Relaxed structures from a DFT study of an adatom of Ni on free-standing monolayer phosphorene

They can include metastable forms and reference structures, such as a clean host or a free molecule. Learned potentials proposed many of the starting structures, and made any amorphous part.

A slab (NiP256, charge -1, net moment 1 μB), relaxed in r2SCAN+rVV10:
257
Lattice="26.3023 0 0 0 36.6953 0 0 0 18" pbc="T T F"
P 1.715 34.789 7.398
P 24.591 34.788 7.417
P -0.002 31.58 7.467
P 1.644 21.042 7.649
P 24.658 21.042 7.649
P 0 22.512 7.64
P 3.289 22.512 7.642
P 6.577 22.512 7.646
P 9.864 22.512 7.648
P 13.151 22.512 7.648
P 16.438 22.512 7.648
P 19.725 22.511 7.646
P 23.014 22.512 7.642
P 1.65 25.62 7.621
P 4.94 25.62 7.632
P 8.225 25.624 7.637
P 11.508 25.632 7.641
P 14.794 25.632 7.642
P 18.076 25.624 7.637
P 21.362 25.619 7.631
P 24.652 25.619 7.621
P 0 27.085 7.607
P 3.296 27.089 7.618
P 6.581 27.094 7.629
P 9.864 27.1 7.635
P 13.151 27.102 7.639
P 16.438 27.1 7.636
P 19.721 27.093 7.629
P 23.005 27.088 7.618
P 1.691 30.159 7.56
P 4.949 30.21 7.614
P 8.221 30.236 7.642
P 11.508 30.236 7.649
P 14.794 30.237 7.65
P 18.08 30.236 7.643
P 21.353 30.212 7.616
P 24.608 30.158 7.559
P 3.299 31.678 7.638
P 6.574 31.702 7.639
P 19.727 31.702 7.641
P 23.003 31.679 7.641
P 4.936 7.299 7.748
P 3.285 8.762 7.747
P 6.579 8.771 7.739
P 9.865 8.761 7.745
P 13.152 8.76 7.747
P 16.439 8.76 7.748
P 19.724 8.77 7.744
P 1.643 11.872 7.71
P 4.931 11.875 7.71
P 8.221 11.877 7.712
P 11.508 11.877 7.715
P 14.795 11.876 7.716
P 18.082 11.876 7.716
P 21.371 11.874 7.713
P 24.659 11.871 7.712
P 0 13.342 7.703
P 3.286 13.343 7.701
P 6.575 13.345 7.701
P 9.865 13.347 7.702
P 13.152 13.346 7.704
P 16.439 13.346 7.704
P 19.727 13.344 7.704
P 23.016 13.342 7.703
P 1.643 16.457 7.675
P 4.931 16.458 7.675
P 8.219 16.459 7.677
P 11.508 16.459 7.679
P 14.795 16.458 7.679
P 18.084 16.458 7.679
P 21.372 16.457 7.677
P 24.659 16.457 7.675
P 0 17.927 7.667
P 3.287 17.927 7.668
P 6.575 17.928 7.668
P 9.863 17.928 7.669
P 13.152 17.928 7.669
P 16.44 17.928 7.67
P 19.728 17.927 7.669
P 23.016 17.927 7.668
P 4.932 21.042 7.651
P 8.221 21.042 7.653
P 11.508 21.042 7.654
P 14.794 21.042 7.654
P 18.082 21.041 7.653
P 21.37 21.042 7.651
P 9.864 31.705 7.658
P 13.151 31.707 7.664
P 16.437 31.706 7.661
P 8.213 34.838 7.693
P 11.504 34.837 7.711
P 14.799 34.837 7.712
P 18.09 34.838 7.697
P 4.899 34.892 7.686
P 21.404 34.892 7.693
P 6.576 36.318 7.732
P 9.858 36.306 7.732
P 13.151 36.302 7.738
P 16.444 36.306 7.735
P 19.727 36.318 7.738
P 3.245 36.351 7.704
P 23.059 36.351 7.713
P 1.613 2.727 7.849
P 4.913 2.714 7.789
P 8.208 2.714 7.782
P 11.503 2.714 7.772
P 14.799 2.713 7.774
P 18.095 2.713 7.787
P 21.39 2.713 7.796
P 24.689 2.728 7.846
P 0 4.22 7.817
P 3.276 4.191 7.798
P 6.56 4.179 7.787
P 9.855 4.179 7.779
P 13.151 4.18 7.777
P 16.447 4.179 7.782
P 19.742 4.177 7.794
P 23.025 4.191 7.801
P 1.643 7.289 7.767
P 8.218 7.295 7.753
P 11.508 7.291 7.758
P 14.796 7.291 7.76
P 18.086 7.294 7.758
P 21.367 7.299 7.753
P 24.659 7.289 7.769
P 0 8.759 7.756
P 23.018 8.761 7.751
P 0.004 36.123 7.848
P 0 32.455 9.505
P 1.562 33.991 9.473
P 24.742 33.994 9.491
P 1.644 20.231 9.745
P 4.931 20.231 9.747
P 8.219 20.23 9.748
P 11.507 20.23 9.749
P 14.795 20.23 9.749
P 18.083 20.23 9.748
P 21.371 20.231 9.747
P 24.659 20.231 9.745
P 0 23.345 9.727
P 3.287 23.344 9.729
P 6.577 23.339 9.734
P 9.865 23.34 9.736
P 13.151 23.341 9.736
P 16.437 23.34 9.736
P 19.725 23.339 9.734
P 23.015 23.343 9.729
P 1.644 24.815 9.719
P 4.934 24.811 9.727
P 8.221 24.809 9.731
P 11.507 24.811 9.733
P 14.795 24.811 9.733
P 18.081 24.809 9.73
P 21.368 24.81 9.726
P 24.658 24.815 9.719
P 0 27.922 9.688
P 3.288 27.926 9.702
P 6.575 27.922 9.717
P 9.86 27.929 9.724
P 13.15 27.928 9.728
P 16.441 27.928 9.725
P 19.727 27.92 9.717
P 23.013 27.926 9.701
P 1.641 29.395 9.667
P 4.934 29.395 9.705
P 8.214 29.396 9.726
P 11.505 29.397 9.733
P 14.795 29.396 9.733
P 18.087 29.395 9.726
P 21.367 29.394 9.705
P 24.661 29.394 9.666
P 3.266 32.502 9.727
P 6.547 32.52 9.732
P 19.754 32.52 9.735
P 23.038 32.499 9.731
P 4.899 33.981 9.743
P 21.405 33.977 9.748
P 6.566 0.392 9.833
P 9.855 0.403 9.835
P 13.15 0.404 9.838
P 16.445 0.402 9.838
P 19.735 0.392 9.84
P 4.935 6.502 9.846
P 8.218 6.485 9.85
P 0.001 9.604 9.841
P 3.289 9.603 9.832
P 6.577 9.606 9.824
P 9.863 9.604 9.827
P 13.151 9.603 9.829
P 16.439 9.603 9.83
P 19.726 9.605 9.829
P 23.014 9.603 9.835
P 1.645 11.073 9.813
P 4.932 11.074 9.81
P 8.22 11.075 9.811
P 11.507 11.072 9.813
P 14.795 11.072 9.814
P 18.082 11.074 9.814
P 21.372 11.074 9.814
P 24.658 11.073 9.815
P 0 14.18 9.789
P 3.287 14.181 9.787
P 6.575 14.182 9.786
P 9.863 14.184 9.787
P 13.151 14.184 9.788
P 16.439 14.183 9.788
P 19.728 14.181 9.788
P 23.016 14.18 9.789
P 1.643 15.65 9.773
P 24.66 15.65 9.774
P 4.93 15.651 9.773
P 8.218 15.652 9.774
P 11.507 15.653 9.776
P 14.795 15.653 9.776
P 18.084 15.652 9.776
P 21.373 15.65 9.775
P 0 18.761 9.754
P 3.287 18.761 9.754
P 6.575 18.761 9.755
P 9.863 18.761 9.756
P 13.151 18.76 9.756
P 16.439 18.76 9.756
P 19.728 18.761 9.756
P 23.016 18.761 9.755
P 9.852 32.508 9.754
P 13.15 32.51 9.762
P 16.448 32.509 9.758
P 8.204 33.974 9.764
P 11.501 33.975 9.785
P 14.799 33.976 9.786
P 18.098 33.975 9.767
P 3.191 0.426 9.858
P 23.11 0.43 9.865
P 4.904 1.837 9.86
P 21.396 1.838 9.868
P 8.206 1.871 9.863
P 11.502 1.871 9.853
P 14.798 1.871 9.855
P 18.094 1.869 9.868
P 0.001 5.046 9.912
P 3.297 5.031 9.887
P 6.569 5.021 9.869
P 9.86 5.013 9.863
P 13.151 5.01 9.864
P 16.442 5.013 9.866
P 19.734 5.021 9.875
P 23.007 5.03 9.891
P 1.656 6.506 9.879
P 11.507 6.481 9.853
P 14.795 6.48 9.855
P 18.084 6.484 9.855
P 21.369 6.501 9.851
P 24.648 6.506 9.881
P 1.735 2.097 10.008
P 24.568 2.099 10.006
Ni 0.016 35.574 9.993
P -0.002 0.902 10.602

A slab (NiP144, charge -2), relaxed in rev-vdW-DF2:
145
Lattice="19.8523 0 0 0 27.2467 0 0 0 18" pbc="T T F"
P 1.705 20.762 7.544
P 18.146 20.762 7.544
P 0 22.202 7.477
P 1.71 25.349 7.487
P 18.142 25.348 7.487
P 1.653 11.734 7.607
P 4.964 11.737 7.61
P 8.275 11.736 7.613
P 11.577 11.736 7.613
P 14.888 11.737 7.61
P 18.199 11.734 7.607
P 0 13.226 7.595
P 3.307 13.226 7.596
P 6.62 13.226 7.598
P 9.926 13.231 7.601
P 13.232 13.226 7.598
P 16.545 13.226 7.596
P 1.66 16.273 7.566
P 4.971 16.274 7.578
P 8.28 16.275 7.585
P 11.572 16.275 7.585
P 14.881 16.274 7.577
P 18.192 16.273 7.566
P 0 17.761 7.569
P 3.317 17.765 7.581
P 6.625 17.766 7.587
P 9.926 17.776 7.591
P 13.227 17.766 7.587
P 16.535 17.765 7.581
P 4.981 20.833 7.602
P 14.87 20.833 7.602
P 8.276 20.851 7.626
P 11.575 20.851 7.626
P 3.316 22.31 7.648
P 16.536 22.31 7.648
P 9.926 4.148 7.749
P 3.309 4.171 7.747
P 16.543 4.171 7.747
P 1.654 7.197 7.693
P 4.97 7.207 7.676
P 8.272 7.199 7.684
P 11.58 7.199 7.684
P 14.882 7.207 7.676
P 18.198 7.197 7.693
P 0 8.687 7.667
P 3.307 8.69 7.66
P 6.624 8.699 7.656
P 9.926 8.689 7.661
P 13.228 8.699 7.656
P 16.545 8.69 7.661
P 6.62 22.338 7.652
P 9.926 22.346 7.657
P 13.232 22.337 7.652
P 4.928 25.448 7.72
P 8.272 25.4 7.71
P 11.58 25.401 7.71
P 14.924 25.447 7.72
P 9.926 26.896 7.748
P 1.631 2.691 7.795
P 4.951 2.665 7.764
P 8.269 2.659 7.767
P 11.583 2.659 7.767
P 14.901 2.665 7.765
P 18.221 2.692 7.795
P 6.613 4.147 7.751
P 13.239 4.147 7.751
P 0 4.2 7.757
P 3.264 26.931 7.751
P 6.617 26.892 7.758
P 13.235 26.893 7.758
P 16.588 26.93 7.751
P -0.001 26.709 7.937
P 0 22.985 9.579
P 1.597 24.52 9.578
P 18.255 24.52 9.578
P 0 14.021 9.726
P 3.308 14.02 9.728
P 6.617 14.015 9.731
P 9.926 14.016 9.734
P 13.234 14.015 9.731
P 16.543 14.02 9.728
P 1.655 15.51 9.709
P 4.965 15.507 9.717
P 8.271 15.506 9.724
P 11.581 15.506 9.724
P 14.887 15.507 9.717
P 18.197 15.51 9.709
P 0 18.532 9.704
P 3.316 18.533 9.718
P 6.617 18.537 9.728
P 9.926 18.542 9.731
P 13.235 18.537 9.727
P 16.536 18.533 9.718
P 1.655 20.02 9.688
P 4.967 20.03 9.728
P 8.269 20.03 9.746
P 11.583 20.03 9.746
P 14.885 20.03 9.728
P 18.196 20.02 9.688
P 4.969 6.476 9.826
P 8.271 6.458 9.834
P 11.581 6.458 9.834
P 14.884 6.475 9.826
P 0 9.503 9.792
P 3.31 9.501 9.786
P 6.617 9.501 9.782
P 9.926 9.501 9.785
P 13.235 9.501 9.782
P 16.542 9.501 9.786
P 1.655 10.991 9.758
P 4.963 10.992 9.758
P 8.272 10.991 9.761
P 11.58 10.991 9.761
P 14.889 10.992 9.758
P 18.196 10.991 9.758
P 3.315 23.034 9.8
P 16.536 23.033 9.8
P 6.603 23.096 9.8
P 9.926 23.082 9.805
P 13.249 23.096 9.799
P 4.935 24.571 9.819
P 8.268 24.574 9.825
P 11.584 24.574 9.825
P 14.916 24.571 9.819
P 3.225 0.429 9.928
P 6.61 0.392 9.898
P 9.926 0.395 9.896
P 13.242 0.391 9.898
P 16.628 0.429 9.928
P 4.942 1.866 9.898
P 8.266 1.888 9.905
P 11.585 1.888 9.905
P 14.91 1.866 9.898
P 0 4.995 9.889
P 3.321 4.984 9.874
P 6.612 4.973 9.868
P 9.926 4.968 9.866
P 13.24 4.973 9.868
P 16.531 4.983 9.874
P 1.666 6.476 9.853
P 18.186 6.475 9.853
P 1.744 2.115 9.994
P 18.109 2.115 9.993
Ni -0.001 26.076 10.094
P 0 0.867 10.523
